Relaxed structures from a DFT study of O on N's site in a stack of amorphous Al2O3 between TiN(001) electrodes

They can include metastable forms and reference structures, such as a clean host or a free molecule. Learned potentials proposed many of the starting structures, and made any amorphous part.

A periodic cell (Al68N64O103Ti65), relaxed in r2SCAN:
300
Lattice="10.79 0 0 0 10.79 0 0.0712 -0.8978 25.9764" pbc="T T T"
N 8.293 2.716 0.027
Ti 10.278 3.113 0.02
Ti 1.206 5.701 0.026
Ti 9.507 7.321 0.05
N 0.834 7.704 0.016
N 9.119 9.351 0.034
N 6.675 0.225 0.06
Ti 8.697 0.622 0.066
Ti 2.068 1.44 0.085
Ti 5.5 6.502 0.063
N 7.479 6.912 0.075
Ti 2.9 8.162 0.093
Ti 7.119 8.979 0.133
Ti 0.35 9.703 0.119
Ti 4.635 10.631 0.095
Ti 1.658 3.557 2.046
N 3.74 3.975 2.045
Ti 3.332 6.044 2.014
N 8.727 0.651 2.145
Ti 0.006 1.077 2.108
N 2.076 1.486 2.105
Ti 4.147 1.906 2.058
N 6.229 2.317 2.083
Ti 8.308 2.73 2.133
N 10.375 3.143 2.082
Ti 5.817 4.391 2.096
N 7.885 4.8 2.108
Ti 9.954 5.208 2.085
N 1.25 5.63 2.067
N 5.405 6.463 2.113
Ti 7.468 6.867 2.145
N 9.55 7.287 2.137
Ti 0.849 7.698 2.121
N 2.91 8.123 2.119
Ti 4.984 8.545 2.09
N 7.061 8.955 2.13
Ti 2.492 10.198 2.081
N 4.57 10.622 2.113
Ti 6.651 0.253 2.164
Ti 9.143 9.354 2.168
N 0.424 9.778 2.151
N 10.795 1.072 4.219
Ti 2.076 1.485 4.189
N 4.155 1.906 4.205
Ti 6.228 2.336 4.234
N 8.307 2.73 4.227
Ti 10.379 3.151 4.199
N 1.665 3.564 4.194
Ti 3.736 3.975 4.19
N 5.81 4.392 4.203
Ti 7.885 4.801 4.229
N 9.967 5.215 4.201
Ti 1.261 5.636 4.205
N 3.321 6.045 4.199
Ti 5.386 6.454 4.205
N 7.477 6.874 4.247
N 0.832 7.699 4.247
Ti 2.913 8.117 4.205
N 4.986 8.536 4.2
Ti 0.426 9.777 4.234
N 2.493 10.197 4.202
Ti 4.547 10.621 4.207
N 6.648 0.241 4.251
Ti 8.743 0.66 4.26
Ti 9.555 7.283 4.255
Ti 7.065 8.936 4.26
N 9.135 9.367 4.276
N 4.567 -0.173 6.309
Ti 6.643 0.225 6.263
Ti 10.79 1.081 6.335
N 2.078 1.486 6.291
Ti 4.155 1.911 6.339
N 6.232 2.308 6.316
Ti 8.309 2.713 6.336
N 10.385 3.149 6.338
Ti 1.674 3.582 6.33
N 3.734 3.972 6.309
Ti 5.783 4.376 6.307
N 7.891 4.808 6.325
Ti 9.998 5.223 6.311
N 1.253 5.633 6.318
N 5.392 6.46 6.309
N 2.906 8.118 6.308
Ti 4.98 8.542 6.315
N 7.053 8.96 6.338
N 0.416 9.779 6.34
Ti 2.495 10.194 6.327
N 8.716 0.653 6.378
Ti 3.311 6.031 6.372
Ti 7.473 6.905 6.363
N 9.55 7.292 6.356
Ti 0.833 7.685 6.366
Ti 9.125 9.374 6.381
Ti 4.422 -0.247 8.339
Ti 2.005 1.414 8.322
Ti 6.274 2.477 8.331
Ti 7.908 4.773 8.348
Ti 5.398 6.429 8.337
Ti 8.881 0.723 8.418
Ti 10.304 3.199 8.421
Ti 3.788 3.975 8.377
N 9.962 5.244 8.414
Ti 1.219 5.656 8.363
Ti 9.566 7.235 8.37
Ti 2.938 8.189 8.355
N 4.982 8.543 8.43
Ti 6.995 8.848 8.36
Ti 0.474 9.783 8.37
N 10.8 1.074 8.501
N 4.178 1.872 8.496
N 8.308 2.729 8.506
N 1.653 3.572 8.5
N 5.827 4.395 8.462
N 2.472 10.193 8.485
O 6.643 0.218 8.638
N 3.35 6.052 8.612
N 7.474 6.869 8.624
N 9.126 9.362 8.599
N 0.818 7.694 8.665
Al 4.131 1.903 10.429
Al 1.654 3.429 10.417
O 4.685 -0.07 10.456
Al 6.579 0.338 10.457
O 2.166 1.548 10.463
O 6.117 2.201 10.471
O 10.618 3.57 10.507
O 3.521 3.708 10.471
Al 3.475 6.284 10.508
Al 7.217 6.827 10.523
O 7.21 8.844 10.528
O 8.509 0.355 10.594
O 7.867 5.009 10.633
O 5.397 6.493 10.643
O 2.882 8.097 10.563
Al 9.126 9.322 10.58
O 0.284 9.592 10.625
O 1.541 5.9 10.745
Al 0.851 7.75 10.698
O 9.648 7.487 10.878
Al 1.212 0.21 11.206
Al 6.836 3.636 11.302
Al 9.377 4.347 11.444
Al 3.807 9.404 11.38
O 8.358 2.898 11.942
O 10.719 1.121 12.05
Al 8.907 1.194 12.133
O 6.646 0.055 12.227
O 4.361 1.853 12.245
O 1.647 3.471 12.23
O 2.484 10.278 12.23
O 3.553 6.043 12.308
O 7.277 7.101 12.385
O 5.061 8.641 12.444
Al 6.868 9.002 12.358
Al 5.343 6.422 12.535
O 8.743 9.177 12.549
O 5.955 4.578 12.555
Al 1.802 5.864 12.552
O 0.928 7.513 12.681
O 9.773 5.447 12.837
Al 9.197 7.27 12.761
Al 3.125 2.811 12.93
Al 0.606 2.296 13.133
Al 5.541 0.951 13.244
O 2.078 1.622 13.805
O 8.874 0.645 13.858
O 1.482 5.032 14.047
Al 2.681 -0.153 14.098
O 4.503 -0.095 14.145
O 6.405 2.168 14.08
Al 5.709 3.706 14.063
O 10.126 2.949 14.164
O 3.912 3.677 14.244
O 5.186 6.988 14.286
Al 1.303 8.286 14.266
O 2.971 8.77 14.352
Al 4.768 8.811 14.382
Al 8.619 9.687 14.362
Al 10.596 4.673 14.485
O 6.795 9.402 14.511
O 9.308 7.969 14.587
O 0.783 9.984 14.66
Al 9.101 1.688 15.278
Al 2.618 4.082 15.449
O 6.264 4.745 15.384
O 9.406 5.454 15.545
Al 4.932 5.948 15.629
O 0.877 7.168 15.557
O 3.21 5.661 15.94
O 2.672 0.482 15.954
O 0.923 3.953 16.044
O 8.391 -0.128 16.147
Al 9.953 7.133 16.124
Al 0.965 0.085 16.153
Al 7.933 4.718 16.182
Al 6.443 10.078 16.241
O 8.116 2.883 16.285
O 4.913 9.063 16.285
O 10.571 1.426 16.367
O 5.806 1.009 16.628
Al 4.015 1.322 16.742
O 3.47 3.048 16.843
Al 1.821 6.245 16.936
O 5.178 6.532 17.24
O 9.87 8.603 17.245
Al 0.354 2.877 17.276
Al 6.815 2.252 17.416
Al 4.204 8.013 17.536
O 7.753 5.718 17.557
O 2.45 7.812 17.638
O 1.072 -0.601 17.797
O 0.186 6.54 17.762
O 7.057 9.425 17.847
Al 8.781 9.883 17.773
O 6.008 3.653 18.122
Al 0.741 8.392 18.112
Al 6.198 5.451 18.219
O 1.936 4.954 18.275
O 3.832 0.737 18.384
O 1.534 2.199 18.4
O 10.069 3.77 18.376
Al 2.86 3.481 18.574
Al 2.088 0.545 18.673
O 7.903 1.488 18.699
Al 0.22 5.271 19.087
O 4.765 8.096 19.203
Al 8.919 2.837 19.351
Al 6.311 8.888 19.364
O 9.274 9.962 19.517
O 5.47 5.507 19.822
O 0.478 8.321 19.873
O 9.642 6.168 20.026
O 5.734 1.908 20.075
O 3.744 3.317 20.093
O 7.757 3.881 20.131
O 5.761 -0.476 20.175
Al 4.325 0.738 20.205
Al 6.991 0.782 20.196
Al 5.701 3.682 20.156
O 7.545 7.987 20.181
Al 9.437 8.009 20.244
O 2.484 0.232 20.277
O 10.016 1.945 20.42
Al 4.506 6.841 20.521
O 0.913 4.472 20.603
O 2.779 6.73 20.687
Al 9.659 0.245 20.931
Al 8.652 5.114 21.049
Al 1.716 8.039 21.143
Al 0.203 3.058 21.491
O 7.986 0.368 21.575
Al 1.649 5.416 21.942
O 5.361 7.562 21.881
O 0.175 0.039 22.025
Al 2.027 0.379 21.974
O 3.995 1.109 21.981
O 1.734 2.318 22.041
Al 3.776 3.095 22.029
O 5.568 3.699 21.983
Al 7.277 7.689 21.977
O 9.166 8.196 22.002
O 9.662 4.09 22.066
O 7.488 5.908 22.064
O 2.382 9.32 22.097
O 0.824 6.948 22.229
O 3.228 4.832 22.446
Al 6.606 4.671 23.066
Al 10.349 7.671 23.227
Al 7.41 -0.201 23.279
O 6.838 8.828 23.337
O 0.955 4.415 23.561
Al 5.068 8.159 23.607
Al 4.425 0.885 23.786
O 6.214 0.97 23.831
O 3.568 2.647 23.845
Al 9.79 4.493 23.845
Al 10.73 0.131 23.884
O 1.991 0.359 23.858
O 10.684 2.02 23.926
Al 1.628 2.651 23.913
Al 3.729 5.633 23.919
O 5.483 5.705 23.942
O 3.307 7.399 23.857
Al 2.462 9.201 23.902
O 4.297 9.782 23.904
O 8.971 -0.222 24.017
O 7.973 4.045 23.986
O 9.655 6.293 24.006
O 0.51 8.985 24
N 3.382 5.171 25.713
N 4.236 0.978 25.833
N 10.021 4.296 25.829
N 5.136 7.714 25.801
N 10.859 0.149 25.933
N 1.731 2.658 25.86
N 5.886 3.49 25.928
N 2.542 9.276 25.895
Ti 6.375 1.413 25.958
Ti 3.898 3.059 25.958
Ti 7.889 3.879 25.967
